Relaxed structures from a DFT study of these cases:
- a 2-atom In cluster on a free monolayer of MoS2, with one top S in 16 missing
- a single In adatom on a free monolayer of MoS2, with one top S in 16 missing
- a 3-atom In cluster on a free monolayer of MoS2, with one top S in 16 missing
- a 4-atom In cluster on a free monolayer of MoS2, with one top S in 16 missing
- a 5-atom In cluster on a free monolayer of MoS2, with one top S in 16 missing
- a 6-atom In cluster on a free monolayer of MoS2, with one top S in 16 missing

They can include metastable forms and reference structures, such as a clean host or a free molecule. Learned potentials proposed many of the starting structures, and made any amorphous part.

A slab (InMo16S31, net moment 1 μB), relaxed in r2SCAN+rVV10 with the first atom held:
48
Lattice="12.6927 0 0 -6.3464 10.9922 0 0 0 21.7" pbc="T T F"
S 1.587 0.916 2.052
S 6.343 9.13 2.026
S 4.753 0.894 2.118
S 7.922 0.889 2.129
S 11.08 0.876 2.083
S -0.023 3.648 2.097
S 3.161 3.639 2.104
S 6.333 3.632 2.118
S 9.497 3.628 2.117
S -1.608 6.392 2.106
S 1.561 6.391 2.097
S 4.732 6.363 2.052
S 7.919 6.375 2.072
S -3.177 9.142 2.072
S -0.009 9.149 2.117
S 3.167 9.154 2.082
Mo -0.012 1.793 3.632
Mo -3.211 7.317 3.641
Mo 3.173 7.309 3.632
Mo 6.285 7.316 3.561
Mo 4.808 10.015 3.599
Mo -4.807 10.086 3.561
Mo 3.153 1.808 3.658
Mo 6.333 1.807 3.681
Mo 9.514 1.794 3.675
Mo -1.608 4.557 3.661
Mo 1.571 4.556 3.653
Mo 4.742 4.561 3.658
Mo 7.91 4.561 3.663
Mo -0.019 7.309 3.66
Mo -1.61 10.056 3.663
Mo 1.588 10.051 3.675
S 11.148 0.826 5.191
S 1.534 0.854 5.192
S 4.733 0.89 5.223
S 7.928 0.886 5.235
S -0.017 3.628 5.199
S 3.152 3.643 5.214
S 9.505 3.643 5.222
S 6.327 3.651 5.224
S -1.621 6.4 5.204
S 1.581 6.396 5.199
S 4.759 6.44 5.192
S 7.859 6.457 5.176
S -0.017 9.134 5.222
S 3.244 9.12 5.191
S -3.276 9.152 5.176
In 6.388 9.106 6.456

A slab (InMo16S31, net moment 1 μB), relaxed in PBEsol with the first atom held:
48
Lattice="12.6927 0 0 -6.3464 10.9922 0 0 0 21.7" pbc="T T F"
S 1.587 0.916 2.052
S 6.338 9.133 2.031
S 4.75 0.897 2.117
S 7.919 0.891 2.128
S 11.074 0.876 2.081
S -0.028 3.65 2.094
S 3.158 3.64 2.101
S 6.33 3.633 2.117
S 9.491 3.631 2.116
S -1.615 6.396 2.105
S 1.557 6.394 2.094
S 4.731 6.363 2.053
S 7.908 6.379 2.075
S -3.185 9.149 2.075
S -0.014 9.152 2.116
S 3.163 9.159 2.081
Mo -0.012 1.794 3.62
Mo 3.149 1.811 3.649
Mo 1.567 4.558 3.641
Mo 4.737 4.562 3.649
Mo -3.219 7.322 3.633
Mo 3.171 7.309 3.621
Mo 6.279 7.317 3.559
Mo 4.802 10.018 3.593
Mo -4.811 10.091 3.558
Mo 6.33 1.809 3.673
Mo 9.512 1.797 3.667
Mo -1.612 4.56 3.651
Mo 7.907 4.564 3.657
Mo -0.024 7.311 3.651
Mo -1.614 10.058 3.656
Mo 1.585 10.051 3.667
S 11.146 0.83 5.173
S 1.53 0.859 5.175
S 4.729 0.893 5.207
S 7.925 0.888 5.218
S -0.02 3.629 5.179
S 3.147 3.646 5.196
S 9.502 3.645 5.205
S 6.322 3.653 5.207
S -1.627 6.402 5.186
S 1.578 6.397 5.179
S 4.752 6.44 5.175
S 7.854 6.458 5.16
S -0.02 9.136 5.204
S 3.239 9.119 5.173
S -3.28 9.156 5.16
In 6.39 9.104 6.392

A slab (InMo16S31, net moment 1 μB), relaxed in rev-vdW-DF2 with the first atom held:
48
Lattice="12.6927 0 0 -6.3464 10.9922 0 0 0 21.7" pbc="T T F"
S 1.587 0.916 2.052
S 6.339 9.136 2.027
S 4.751 0.901 2.115
S 7.92 0.894 2.127
S 11.078 0.875 2.083
S 3.159 3.643 2.101
S 6.331 3.636 2.115
S 9.492 3.633 2.114
S -0.026 3.653 2.092
S -1.614 6.399 2.101
S 1.558 6.396 2.092
S 4.738 6.369 2.052
S 7.905 6.384 2.074
S -3.187 9.155 2.073
S -0.012 9.155 2.113
S 3.169 9.162 2.083
Mo -0.012 1.799 3.639
Mo -3.218 7.325 3.647
Mo 3.171 7.311 3.638
Mo 6.28 7.327 3.582
Mo 4.808 10.019 3.618
Mo -4.816 10.092 3.58
Mo 3.15 1.814 3.667
Mo 6.332 1.812 3.69
Mo 9.513 1.799 3.684
Mo -1.611 4.564 3.666
Mo 1.568 4.562 3.66
Mo 4.74 4.566 3.667
Mo 7.908 4.567 3.672
Mo -0.023 7.314 3.666
Mo -1.613 10.061 3.671
Mo 1.586 10.055 3.684
S 11.147 0.837 5.212
S 1.531 0.864 5.214
S 4.731 0.895 5.243
S -0.021 3.634 5.217
S 3.149 3.65 5.233
S 9.504 3.649 5.241
S 6.325 3.656 5.244
S -1.627 6.407 5.221
S 1.578 6.402 5.216
S 4.751 6.443 5.214
S 7.859 6.46 5.196
S -0.02 9.138 5.24
S 3.237 9.12 5.212
S -3.277 9.158 5.196
S 7.927 0.89 5.254
In 6.384 9.111 6.516

A slab (In2Mo16S31, net moment 2 μB), relaxed in r2SCAN+rVV10 with the first atom held:
49
Lattice="12.6927 0 0 -6.3464 10.9922 0 0 0 21.7" pbc="T T F"
S 1.587 0.916 2.052
S 11.092 0.919 2.044
S 4.74 6.387 2.044
S 7.937 6.385 2.046
S 3.149 9.141 2.043
S 6.344 9.149 2.041
S 4.76 0.906 2.084
S 7.927 0.905 2.086
S 6.342 3.65 2.086
S 9.508 3.648 2.08
S -0.01 3.65 2.074
S 3.172 3.651 2.077
S -1.595 6.395 2.074
S 1.572 6.394 2.072
S -3.162 9.143 2.053
S -0.004 9.151 2.078
Mo -0.017 1.808 3.617
Mo 3.172 1.821 3.631
Mo 6.343 1.821 3.644
Mo 9.517 1.816 3.634
Mo -1.595 4.565 3.631
Mo 1.579 4.563 3.629
Mo 4.754 4.573 3.631
Mo 7.926 4.572 3.634
Mo -3.193 7.31 3.619
Mo -0.01 7.315 3.63
Mo 3.171 7.317 3.614
Mo 6.337 7.316 3.558
Mo -4.766 10.062 3.566
Mo -1.588 10.066 3.632
Mo 1.586 10.06 3.632
Mo 4.752 10.06 3.557
S 1.561 0.875 5.165
S 4.752 0.902 5.192
S 7.935 0.899 5.191
S 11.124 0.854 5.17
S -0.01 3.643 5.177
S 3.167 3.657 5.188
S 6.34 3.66 5.191
S 9.515 3.651 5.191
S -1.601 6.399 5.178
S 1.584 6.4 5.175
S 4.77 6.445 5.169
S 7.897 6.443 5.171
S -3.213 9.143 5.167
S -0.001 9.143 5.189
S 3.216 9.138 5.169
In 6.236 9.087 6.003
In -4.201 10.39 7.638

A slab (In2Mo16S31, net moment 2 μB), relaxed in r2SCAN+rVV10 with the first atom held:
49
Lattice="12.6927 0 0 -6.3464 10.9922 0 0 0 21.7" pbc="T T F"
S 1.587 0.916 2.052
S 11.097 0.929 2.036
S 4.739 6.384 2.045
S 7.945 6.39 2.038
S 3.142 9.147 2.044
S 6.347 9.155 2.027
S 4.752 0.905 2.09
S 7.921 0.907 2.084
S 3.168 3.647 2.081
S -0.003 3.66 2.075
S 6.338 3.65 2.084
S 9.511 3.653 2.079
S -1.586 6.403 2.076
S 1.577 6.401 2.077
S -3.165 9.149 2.053
S -0.013 9.155 2.082
Mo 6.35 7.325 3.544
Mo 4.762 10.073 3.542
Mo -0.003 1.815 3.616
Mo 3.161 1.817 3.638
Mo 6.339 1.822 3.644
Mo 9.518 1.818 3.629
Mo -1.592 4.571 3.631
Mo 1.583 4.57 3.635
Mo 4.75 4.565 3.631
Mo 7.925 4.577 3.629
Mo -3.184 7.324 3.618
Mo -0.005 7.321 3.636
Mo 3.17 7.321 3.616
Mo -4.772 10.062 3.571
Mo -1.601 10.064 3.639
Mo 1.574 10.067 3.631
S 1.549 0.865 5.176
S 4.747 0.903 5.195
S 7.933 0.906 5.189
S 11.132 0.861 5.162
S -0.007 3.646 5.179
S 3.164 3.651 5.193
S 6.342 3.66 5.189
S 9.514 3.655 5.185
S -1.6 6.405 5.18
S 1.589 6.407 5.186
S 4.793 6.446 5.151
S 7.903 6.453 5.164
S -3.231 9.144 5.177
S -0.01 9.15 5.194
S 3.225 9.163 5.151
In 6.4 9.185 6.036
In 4.036 7.819 7.642

A slab (In2Mo16S31, net moment 2 μB), relaxed in PBEsol with the first atom held:
49
Lattice="12.6927 0 0 -6.3464 10.9922 0 0 0 21.7" pbc="T T F"
S 1.587 0.916 2.052
S 11.09 0.923 2.035
S 4.742 6.395 2.032
S 7.933 6.393 2.035
S 3.15 9.152 2.032
S 6.347 9.159 2.045
S 4.758 0.913 2.072
S 7.925 0.913 2.071
S -0.011 3.655 2.059
S 3.17 3.657 2.062
S 6.341 3.657 2.071
S 9.507 3.656 2.064
S -1.599 6.405 2.059
S 1.572 6.403 2.057
S -3.171 9.158 2.053
S -0.006 9.159 2.062
Mo 6.336 7.319 3.544
Mo 4.748 10.07 3.544
Mo -0.018 1.814 3.6
Mo 3.172 1.831 3.613
Mo 6.342 1.828 3.622
Mo 9.516 1.825 3.612
Mo -1.597 4.573 3.607
Mo 1.577 4.571 3.606
Mo 4.752 4.58 3.609
Mo 7.926 4.579 3.612
Mo -3.196 7.319 3.6
Mo -0.011 7.323 3.606
Mo 3.171 7.325 3.593
Mo -4.77 10.069 3.57
Mo -1.587 10.074 3.613
Mo 1.584 10.067 3.609
S 1.563 0.893 5.143
S 11.118 0.866 5.143
S -0.012 3.652 5.147
S -1.601 6.406 5.147
S 1.582 6.408 5.144
S 4.766 6.45 5.139
S 7.896 6.446 5.143
S -3.204 9.149 5.144
S 3.21 9.145 5.139
S 4.752 0.91 5.165
S 7.934 0.906 5.16
S 3.165 3.668 5.158
S 6.339 3.667 5.16
S 9.514 3.66 5.16
S 0 9.149 5.159
In 6.239 9.097 5.944
In -4.229 10.381 7.558

A slab (In2Mo16S31, net moment 2 μB), relaxed in rev-vdW-DF2 with the first atom held:
49
Lattice="12.6927 0 0 -6.3464 10.9922 0 0 0 21.7" pbc="T T F"
S 1.587 0.916 2.052
S 11.091 0.918 2.045
S 4.747 6.394 2.045
S 7.931 6.391 2.046
S 3.155 9.151 2.045
S 6.344 9.153 2.041
S 4.761 0.911 2.081
S 7.927 0.91 2.083
S -0.01 3.655 2.069
S 3.172 3.656 2.074
S 6.343 3.655 2.083
S 9.508 3.653 2.077
S -1.594 6.402 2.07
S 1.575 6.401 2.069
S -3.167 9.153 2.053
S -0.004 9.156 2.075
Mo -0.017 1.812 3.625
Mo 3.171 1.826 3.639
Mo 9.518 1.821 3.643
Mo -1.595 4.571 3.639
Mo 1.579 4.569 3.636
Mo 4.755 4.578 3.64
Mo 7.927 4.577 3.644
Mo -3.195 7.316 3.625
Mo -0.009 7.321 3.638
Mo 3.174 7.324 3.623
Mo 6.341 7.326 3.576
Mo -4.773 10.063 3.582
Mo -1.588 10.07 3.64
Mo 1.586 10.066 3.64
Mo 4.759 10.065 3.575
Mo 6.343 1.826 3.652
S 1.559 0.881 5.184
S 4.751 0.907 5.211
S 7.935 0.904 5.211
S 11.124 0.864 5.192
S -0.009 3.648 5.196
S 3.166 3.662 5.207
S 6.34 3.665 5.211
S 9.516 3.657 5.211
S -1.602 6.405 5.197
S 1.586 6.406 5.195
S 4.77 6.449 5.189
S 7.901 6.447 5.193
S -3.214 9.146 5.185
S -0.001 9.148 5.208
S 3.215 9.144 5.189
In 6.25 9.098 6.084
In -4.101 10.455 7.681

A slab (In3Mo16S31, net moment 1 μB), relaxed in r2SCAN+rVV10 with the first atom held:
50
Lattice="12.6927 0 0 -6.3464 10.9922 0 0 0 21.7" pbc="T T F"
S 1.587 0.916 2.052
S 4.76 0.884 2.081
S 7.932 0.883 2.082
S 11.105 0.916 2.052
S 3.171 3.644 2.068
S 6.345 3.628 2.075
S 9.52 3.644 2.067
S 0 3.661 2.064
S -1.591 6.401 2.081
S 1.588 6.4 2.08
S 4.753 6.381 2.081
S 7.939 6.382 2.081
S -3.174 9.13 2.068
S 0 9.144 2.09
S 3.172 9.131 2.068
S 6.346 9.114 2.095
Mo 0 1.833 3.616
Mo 3.176 1.82 3.623
Mo 6.346 1.799 3.636
Mo 9.516 1.82 3.624
Mo 4.757 4.54 3.627
Mo 7.934 4.54 3.626
Mo -1.589 4.564 3.628
Mo 1.588 4.564 3.629
Mo -3.18 7.309 3.637
Mo -0.001 7.308 3.639
Mo 3.179 7.309 3.636
Mo 6.345 7.275 3.63
Mo -4.774 10.074 3.584
Mo -1.598 10.051 3.642
Mo 1.597 10.05 3.642
Mo 4.773 10.073 3.584
S 1.572 0.885 5.163
S 4.754 0.892 5.187
S 7.938 0.892 5.187
S 11.119 0.884 5.163
S 3.169 3.641 5.186
S 6.346 3.631 5.186
S 9.523 3.642 5.186
S -0.001 3.653 5.182
S -1.588 6.394 5.187
S 1.587 6.394 5.186
S 4.757 6.375 5.189
S 7.933 6.375 5.189
S -3.233 9.142 5.186
S -0.001 9.137 5.196
S 3.232 9.141 5.186
In 6.347 9.158 5.903
In 0 0.796 7.57
In 6.343 6.624 7.551

A slab (In3Mo16S31, net moment 1 μB), relaxed in r2SCAN+rVV10 with the first atom held:
50
Lattice="12.6927 0 0 -6.3464 10.9922 0 0 0 21.7" pbc="T T F"
S 1.587 0.916 2.052
S 3.166 3.645 2.047
S 4.774 0.89 2.066
S 7.944 0.886 2.079
S 11.108 0.902 2.052
S 6.356 3.63 2.066
S 9.517 3.636 2.073
S -0.014 3.652 2.059
S -1.608 6.401 2.077
S 1.57 6.395 2.059
S 4.74 6.377 2.052
S 7.933 6.388 2.077
S -3.172 9.137 2.076
S 0.002 9.141 2.073
S 3.166 9.131 2.052
S 6.358 9.13 2.099
Mo -0.002 1.819 3.614
Mo 3.185 1.824 3.605
Mo 6.354 1.804 3.628
Mo 9.529 1.804 3.631
Mo 4.752 4.539 3.605
Mo 7.931 4.545 3.627
Mo -1.594 4.564 3.626
Mo 1.58 4.561 3.61
Mo -3.19 7.315 3.635
Mo -0.01 7.308 3.625
Mo 3.163 7.302 3.614
Mo 6.309 7.279 3.605
Mo 1.595 10.046 3.631
Mo -4.756 10.098 3.605
Mo -1.578 10.06 3.626
Mo 4.761 10.052 3.584
S 1.59 0.925 5.167
S 4.76 0.9 5.176
S 7.943 0.887 5.183
S 11.138 0.864 5.177
S 3.167 3.644 5.167
S 6.34 3.637 5.176
S 9.523 3.637 5.186
S -0.005 3.651 5.169
S -1.595 6.394 5.18
S 1.575 6.387 5.169
S 4.733 6.37 5.167
S 7.902 6.393 5.183
S 0.004 9.136 5.186
S 3.214 9.123 5.177
S -3.193 9.162 5.183
In 6.306 9.161 5.85
In 6.256 6.634 7.554
In -4.224 10.466 7.554

A slab (In3Mo16S31, net moment 1 μB), relaxed in r2SCAN+rVV10 with the first atom held:
50
Lattice="12.6927 0 0 -6.3464 10.9922 0 0 0 21.7" pbc="T T F"
S 1.587 0.916 2.052
S -3.119 9.136 2.035
S 4.782 0.909 2.067
S 7.95 0.905 2.081
S 11.12 0.908 2.074
S 0.005 3.641 2.081
S 3.183 3.645 2.068
S 9.532 3.643 2.084
S 6.365 3.652 2.079
S -1.568 6.386 2.067
S 1.588 6.393 2.065
S 4.755 6.395 2.054
S 7.955 6.39 2.062
S 0.025 9.141 2.062
S 3.162 9.144 2.054
S 6.351 9.151 2.078
Mo 0.007 1.808 3.635
Mo 3.184 1.811 3.617
Mo 6.362 1.821 3.634
Mo 9.535 1.813 3.639
Mo -1.576 4.562 3.638
Mo 1.596 4.563 3.626
Mo 4.769 4.56 3.622
Mo 7.95 4.561 3.637
Mo -3.142 7.327 3.608
Mo 0.011 7.312 3.625
Mo 3.162 7.331 3.616
Mo 6.353 7.324 3.578
Mo -4.706 10.042 3.559
Mo 4.736 10.044 3.602
Mo -1.549 10.062 3.611
Mo 1.596 10.059 3.628
S 4.764 6.426 5.149
S -3.167 9.16 5.146
S 1.589 0.851 5.163
S 4.772 0.9 5.173
S 7.945 0.897 5.187
S 11.132 0.862 5.19
S 0.017 3.643 5.185
S 3.18 3.64 5.179
S 9.536 3.644 5.196
S 6.355 3.654 5.186
S -1.577 6.403 5.183
S 1.594 6.396 5.177
S 7.926 6.431 5.179
S 0.016 9.143 5.184
S 3.191 9.139 5.192
In 6.364 9.244 5.852
In -3.644 7.786 7.499
In 6.025 6.824 7.668

A slab (In3Mo16S31, net moment 1 μB), relaxed in r2SCAN+rVV10 with the first atom held:
50
Lattice="12.6927 0 0 -6.3464 10.9922 0 0 0 21.7" pbc="T T F"
S 1.587 0.916 2.052
S 4.741 6.372 2.047
S 6.325 9.134 2.022
S 4.757 0.902 2.109
S 7.921 0.891 2.114
S 11.086 0.9 2.067
S 3.166 3.645 2.092
S 6.331 3.639 2.11
S 9.504 3.641 2.108
S -0.005 3.654 2.078
S -1.593 6.4 2.077
S 1.577 6.395 2.079
S 7.924 6.377 2.061
S -3.178 9.146 2.059
S -0.006 9.148 2.093
S 3.168 9.146 2.063
Mo -0.003 1.813 3.624
Mo -1.576 4.576 3.639
Mo 1.578 4.567 3.641
Mo 4.74 4.574 3.647
Mo 7.909 4.572 3.648
Mo -3.191 7.314 3.622
Mo -0.005 7.31 3.64
Mo 3.18 7.308 3.622
Mo 6.317 7.32 3.553
Mo 4.789 10.049 3.583
Mo -4.809 10.07 3.559
Mo -1.603 10.056 3.647
Mo 3.156 1.813 3.651
Mo 6.338 1.811 3.672
Mo 9.516 1.796 3.652
Mo 1.593 10.041 3.652
S 1.538 0.842 5.18
S 11.16 0.824 5.19
S 4.732 0.886 5.212
S 7.928 0.867 5.219
S 0 3.643 5.191
S 3.151 3.653 5.206
S 6.311 3.66 5.214
S 9.539 3.665 5.196
S -1.6 6.411 5.188
S 1.591 6.404 5.186
S 4.78 6.463 5.178
S 7.864 6.496 5.172
S -0.011 9.129 5.204
S 3.249 9.126 5.177
S -3.268 9.153 5.163
In 9.731 1.799 7.346
In 7.973 4.802 7.331
In 9.481 3.674 9.767

A slab (In3Mo16S31, net moment 1 μB), relaxed in r2SCAN+rVV10 with the first atom held:
50
Lattice="12.6927 0 0 -6.3464 10.9922 0 0 0 21.7" pbc="T T F"
S 1.587 0.916 2.052
S -3.178 9.134 2.042
S 3.13 9.123 2.043
S 6.327 9.123 2.009
S 4.742 0.904 2.116
S 7.906 0.892 2.124
S 11.082 0.895 2.064
S -0.018 3.646 2.084
S 3.16 3.637 2.111
S 6.315 3.639 2.121
S 9.486 3.634 2.106
S -1.608 6.377 2.076
S 1.562 6.374 2.086
S 4.734 6.362 2.059
S 7.899 6.376 2.06
S -0.02 9.134 2.093
Mo -4.792 10.039 3.534
Mo 4.744 9.99 3.549
Mo -0.002 1.799 3.614
Mo -1.609 4.559 3.644
Mo -3.208 7.308 3.613
Mo -0.025 7.294 3.642
Mo 3.164 7.3 3.626
Mo 6.301 7.332 3.571
Mo -1.614 10.047 3.643
Mo 3.147 1.808 3.669
Mo 6.317 1.818 3.68
Mo 9.511 1.8 3.651
Mo 1.574 4.554 3.655
Mo 4.734 4.567 3.672
Mo 7.895 4.57 3.659
Mo 1.58 10.025 3.651
S 1.527 0.798 5.181
S 11.144 0.782 5.168
S 4.726 0.876 5.219
S 7.913 0.868 5.21
S -0.018 3.629 5.19
S 3.146 3.642 5.231
S 6.318 3.661 5.231
S 9.495 3.656 5.21
S -1.628 6.401 5.188
S 1.577 6.398 5.193
S 4.769 6.467 5.194
S 7.865 6.476 5.171
S -3.277 9.127 5.156
S -0.028 9.118 5.202
S 3.227 9.108 5.182
In 9.469 1.646 7.359
In 0.161 1.75 7.374
In 11.113 0.633 9.724

A slab (In3Mo16S31, net moment 3 μB), relaxed in r2SCAN+rVV10 with the first atom held:
50
Lattice="12.6927 0 0 -6.3464 10.9922 0 0 0 21.7" pbc="T T F"
S 1.587 0.916 2.052
S 6.327 9.137 2.019
S 4.761 0.903 2.106
S 7.924 0.894 2.112
S 11.091 0.898 2.071
S -0.004 3.649 2.079
S 3.169 3.648 2.093
S 6.334 3.646 2.113
S 9.508 3.643 2.107
S -1.59 6.395 2.08
S 1.574 6.391 2.081
S 4.743 6.382 2.054
S 7.923 6.385 2.07
S -3.162 9.14 2.052
S -0.004 9.144 2.092
S 3.154 9.139 2.055
Mo -4.781 10.048 3.546
Mo 0.001 1.81 3.624
Mo 3.161 1.812 3.645
Mo 9.517 1.794 3.649
Mo -1.575 4.572 3.641
Mo 1.579 4.564 3.643
Mo 7.912 4.575 3.649
Mo -3.179 7.318 3.625
Mo -0.006 7.308 3.643
Mo 3.169 7.311 3.624
Mo 6.313 7.339 3.568
Mo 1.589 10.04 3.649
Mo 4.763 10.022 3.572
Mo -1.597 10.054 3.644
Mo 6.339 1.813 3.671
Mo 4.742 4.578 3.65
S 1.548 0.828 5.168
S 11.161 0.801 5.181
S 4.734 0.886 5.207
S 7.929 0.868 5.214
S 0.003 3.637 5.194
S 3.154 3.649 5.205
S 6.314 3.663 5.215
S 9.54 3.66 5.191
S -1.597 6.407 5.193
S 1.588 6.399 5.19
S 4.773 6.467 5.182
S 7.87 6.497 5.179
S -3.254 9.149 5.169
S -0.01 9.13 5.204
S 3.237 9.12 5.182
In 9.756 1.769 7.327
In 7.992 4.797 7.319
In 9.764 3.814 9.641

A slab (In3Mo16S31, net moment 1 μB), relaxed in r2SCAN+rVV10 with the first atom held:
50
Lattice="12.6927 0 0 -6.3464 10.9922 0 0 0 21.7" pbc="T T F"
S 1.587 0.916 2.052
S 6.324 9.124 2.021
S 4.738 0.9 2.122
S 7.902 0.886 2.137
S 11.076 0.875 2.08
S -0.025 3.64 2.093
S 3.157 3.635 2.116
S 6.314 3.636 2.129
S 9.48 3.626 2.117
S -1.62 6.374 2.092
S 1.555 6.369 2.094
S 4.732 6.364 2.071
S 7.887 6.373 2.078
S -3.183 9.129 2.051
S -0.025 9.129 2.103
S 3.124 9.118 2.052
Mo -4.797 10.053 3.539
Mo 0.001 1.788 3.615
Mo -3.22 7.305 3.628
Mo 3.152 7.296 3.635
Mo 6.282 7.339 3.588
Mo 4.737 9.959 3.569
Mo 3.142 1.807 3.673
Mo 6.309 1.815 3.689
Mo 9.507 1.794 3.663
Mo 1.567 4.55 3.662
Mo -1.619 4.552 3.654
Mo 4.731 4.565 3.677
Mo 7.89 4.563 3.671
Mo -0.033 7.291 3.651
Mo -1.619 10.044 3.65
Mo 1.573 10.018 3.662
S 1.524 0.804 5.186
S 11.143 0.767 5.171
S 4.719 0.871 5.225
S 7.907 0.863 5.216
S -0.024 3.619 5.194
S 3.143 3.642 5.233
S 9.492 3.647 5.223
S 6.311 3.658 5.239
S -1.635 6.396 5.197
S 1.565 6.389 5.201
S 4.753 6.458 5.205
S 7.852 6.47 5.182
S -3.283 9.133 5.161
S -0.035 9.113 5.212
S 3.216 9.097 5.201
In 0.054 1.708 7.383
In 9.376 1.65 7.393
In 10.947 0.473 9.638

A slab (In3Mo16S31, net moment 1 μB), relaxed in PBEsol with the first atom held:
50
Lattice="12.6927 0 0 -6.3464 10.9922 0 0 0 21.7" pbc="T T F"
S 1.587 0.916 2.052
S 3.167 3.653 2.04
S 4.775 0.896 2.061
S 7.944 0.894 2.075
S 11.107 0.905 2.051
S 6.358 3.638 2.061
S 9.519 3.643 2.067
S -0.013 3.657 2.053
S -1.608 6.409 2.071
S 1.573 6.404 2.053
S 4.747 6.388 2.053
S 7.93 6.396 2.081
S -3.175 9.147 2.081
S 0.005 9.148 2.067
S 3.169 9.141 2.051
S 6.363 9.135 2.11
Mo -0.003 1.824 3.602
Mo 3.186 1.831 3.592
Mo 6.354 1.812 3.616
Mo 9.53 1.813 3.618
Mo 4.753 4.546 3.592
Mo 7.934 4.55 3.616
Mo -1.592 4.571 3.611
Mo 1.581 4.568 3.595
Mo -3.187 7.321 3.628
Mo -0.008 7.314 3.611
Mo 3.165 7.311 3.602
Mo 6.312 7.282 3.607
Mo -4.751 10.106 3.606
Mo -1.573 10.067 3.616
Mo 1.595 10.053 3.618
Mo 4.758 10.062 3.577
S 1.593 0.94 5.149
S -0.002 3.658 5.146
S 3.166 3.652 5.143
S 1.577 6.393 5.146
S 4.729 6.372 5.15
S 4.758 0.907 5.156
S 7.942 0.895 5.162
S 11.137 0.874 5.156
S 6.34 3.646 5.156
S 9.527 3.643 5.164
S -1.588 6.398 5.16
S 7.908 6.393 5.165
S 0.008 9.14 5.164
S 3.212 9.131 5.156
S -3.182 9.168 5.164
In 6.305 9.169 5.827
In 6.268 6.65 7.498
In -4.224 10.46 7.498

A slab (In3Mo16S31, net moment 1 μB), relaxed in rev-vdW-DF2 with the first atom held:
50
Lattice="12.6927 0 0 -6.3464 10.9922 0 0 0 21.7" pbc="T T F"
S 1.587 0.916 2.052
S 3.168 3.654 2.038
S 4.774 0.897 2.057
S 7.947 0.894 2.072
S 11.11 0.903 2.054
S 6.357 3.64 2.057
S 9.52 3.643 2.065
S -0.012 3.656 2.054
S -1.608 6.411 2.07
S 1.576 6.405 2.054
S 4.747 6.39 2.052
S 7.932 6.399 2.077
S -3.175 9.146 2.077
S 0.006 9.149 2.065
S 3.174 9.143 2.054
S 6.361 9.137 2.108
Mo -0.002 1.825 3.623
Mo 3.187 1.832 3.608
Mo 6.356 1.813 3.63
Mo 9.53 1.814 3.637
Mo 4.755 4.547 3.609
Mo -1.592 4.572 3.629
Mo 1.582 4.569 3.614
Mo 7.934 4.552 3.631
Mo -3.188 7.322 3.645
Mo -0.008 7.316 3.629
Mo 3.166 7.313 3.623
Mo 6.313 7.288 3.626
Mo -4.754 10.103 3.626
Mo -1.575 10.069 3.631
Mo 1.596 10.055 3.637
Mo 4.765 10.059 3.605
S 1.594 0.94 5.186
S 4.763 0.909 5.19
S 7.942 0.897 5.199
S 11.136 0.879 5.199
S 6.342 3.644 5.191
S 9.526 3.647 5.202
S -0.002 3.661 5.185
S 3.168 3.652 5.182
S -1.589 6.399 5.198
S 1.576 6.394 5.186
S 4.73 6.373 5.186
S 7.91 6.394 5.203
S 0.006 9.142 5.202
S 3.208 9.132 5.199
S -3.182 9.168 5.203
In 6.309 9.168 5.897
In 6.256 6.616 7.614
In -4.201 10.49 7.614

A slab (In3Mo16S31, net moment 3 μB), relaxed in PBEsol with the first atom held:
50
Lattice="12.6927 0 0 -6.3464 10.9922 0 0 0 21.7" pbc="T T F"
S 1.587 0.916 2.052
S 6.32 9.142 2.037
S 4.76 0.913 2.104
S 7.921 0.903 2.116
S 11.081 0.894 2.076
S 9.5 3.65 2.113
S -0.012 3.651 2.081
S 3.166 3.656 2.09
S 6.332 3.656 2.116
S -1.601 6.403 2.08
S 1.574 6.402 2.078
S 4.75 6.393 2.06
S 7.905 6.396 2.077
S -3.17 9.156 2.052
S -0.008 9.152 2.09
S 3.154 9.157 2.06
Mo -4.785 10.058 3.546
Mo -0.002 1.806 3.613
Mo 3.156 1.821 3.635
Mo 9.513 1.803 3.649
Mo -1.583 4.579 3.636
Mo 1.573 4.572 3.63
Mo 4.736 4.586 3.645
Mo -3.193 7.335 3.613
Mo -0.011 7.316 3.63
Mo 3.171 7.324 3.614
Mo 6.308 7.345 3.581
Mo 1.583 10.048 3.644
Mo 4.758 10.03 3.58
Mo -1.601 10.062 3.635
Mo 6.335 1.822 3.664
Mo 7.908 4.585 3.651
S 1.549 0.838 5.154
S 11.151 0.814 5.168
S 4.728 0.894 5.191
S 7.923 0.874 5.202
S -0.002 3.638 5.172
S 3.145 3.657 5.186
S 6.307 3.671 5.202
S 9.535 3.668 5.182
S -1.606 6.418 5.172
S 1.585 6.408 5.168
S 4.764 6.47 5.171
S 7.869 6.498 5.168
S -0.017 9.135 5.186
S 3.228 9.131 5.17
S -3.257 9.163 5.154
In 9.722 1.766 7.33
In 7.968 4.784 7.326
In 9.763 3.814 9.609
